Relaxed structures: Ru(0001) on KCl(110) (rock salt structure)

The metal film is strained to fit the substrate, and the learned potential PET-MAD placed it. DFT then relaxed the substrate's upper half and the film's two nearest planes, with the rest of the film rigid.

The substrate's slab alone (12 Cl and 12 K atoms), relaxed in r2SCAN+rVV10:
24
Lattice="4.4089 0 0 0 18.7055 0 0 0 26.9896" pbc="T T F"
K 2.203 3.114 5.544
Cl 2.207 6.231 5.5
K 2.203 9.35 5.544
Cl 2.207 12.466 5.5
K 2.203 15.585 5.544
Cl 2.207 18.701 5.5
K 0 0 7.645
Cl 0 3.118 7.645
K 0 6.235 7.645
Cl 0 9.353 7.645
K 0 12.47 7.645
Cl 0 15.588 7.645
Cl 2.205 0.008 9.898
K 2.203 3.124 9.942
Cl 2.204 6.244 9.9
K 2.203 9.359 9.942
Cl 2.203 12.475 9.9
K 2.202 15.595 9.947
K 0.001 0.02 11.982
K 4.408 6.252 11.986
K 4.408 12.472 11.986
Cl 0 3.145 12.088
Cl 0 9.364 12.082
Cl 0 15.583 12.089

The substrate's slab alone (12 Cl and 12 K atoms), relaxed in r2SCAN+rVV10:
24
Lattice="4.4089 0 0 0 18.7055 0 0 0 26.9896" pbc="T T F"
K 2.203 3.114 5.544
Cl 2.207 6.231 5.5
K 2.203 9.35 5.544
Cl 2.207 12.466 5.5
K 2.203 15.585 5.544
Cl 2.207 18.701 5.5
K 0 0 7.645
Cl 0 3.118 7.645
K 0 6.235 7.645
Cl 0 9.353 7.645
K 0 12.47 7.645
Cl 0 15.588 7.645
Cl 2.205 0 9.85
K 2.205 3.118 9.85
Cl 2.205 6.235 9.85
K 2.205 9.353 9.85
Cl 2.205 12.47 9.85
K 2.205 15.588 9.85
K 0.001 0 11.95
K 0.001 6.235 11.95
K 0.001 12.47 11.95
Cl 4.407 3.113 11.988
Cl 4.407 9.348 11.988
Cl 4.407 15.583 11.988

The strained film alone (56 Ru atoms), relaxed in r2SCAN+rVV10:
56
Lattice="4.4089 0 0 0 18.7055 0 0 0 26.9896" pbc="T T F"
Ru 2.122 0.051 14.276
Ru 4.326 1.387 14.276
Ru 2.122 2.723 14.276
Ru 4.326 4.059 14.276
Ru 2.122 5.396 14.276
Ru 4.326 6.732 14.276
Ru 2.122 8.068 14.276
Ru 4.326 9.404 14.276
Ru 2.122 10.74 14.276
Ru 4.326 12.076 14.276
Ru 2.122 13.412 14.276
Ru 4.326 14.748 14.276
Ru 2.122 16.084 14.276
Ru 4.326 17.421 14.276
Ru 0.627 0.051 16.378
Ru 2.832 1.387 16.378
Ru 0.627 2.723 16.378
Ru 2.832 4.059 16.378
Ru 0.627 5.395 16.378
Ru 2.832 6.731 16.378
Ru 0.627 8.068 16.378
Ru 2.832 9.404 16.378
Ru 0.627 10.74 16.378
Ru 2.832 12.076 16.378
Ru 0.627 13.412 16.378
Ru 2.832 14.748 16.378
Ru 0.627 16.084 16.378
Ru 2.832 17.42 16.378
Ru 2.127 0.051 18.542
Ru 4.332 1.387 18.542
Ru 2.127 2.723 18.542
Ru 4.332 4.059 18.542
Ru 2.127 5.396 18.542
Ru 4.332 6.732 18.542
Ru 2.127 8.068 18.542
Ru 4.332 9.404 18.542
Ru 2.127 10.74 18.542
Ru 4.332 12.076 18.542
Ru 2.127 13.412 18.542
Ru 4.332 14.748 18.542
Ru 2.127 16.084 18.542
Ru 4.332 17.421 18.542
Ru 0.658 0.051 20.67
Ru 2.862 1.387 20.67
Ru 0.658 2.723 20.67
Ru 2.862 4.059 20.67
Ru 0.658 5.396 20.67
Ru 2.862 6.732 20.67
Ru 0.658 8.068 20.67
Ru 2.862 9.404 20.67
Ru 0.658 10.74 20.67
Ru 2.862 12.076 20.67
Ru 0.658 13.412 20.67
Ru 2.862 14.748 20.67
Ru 0.658 16.084 20.67
Ru 2.862 17.421 20.67
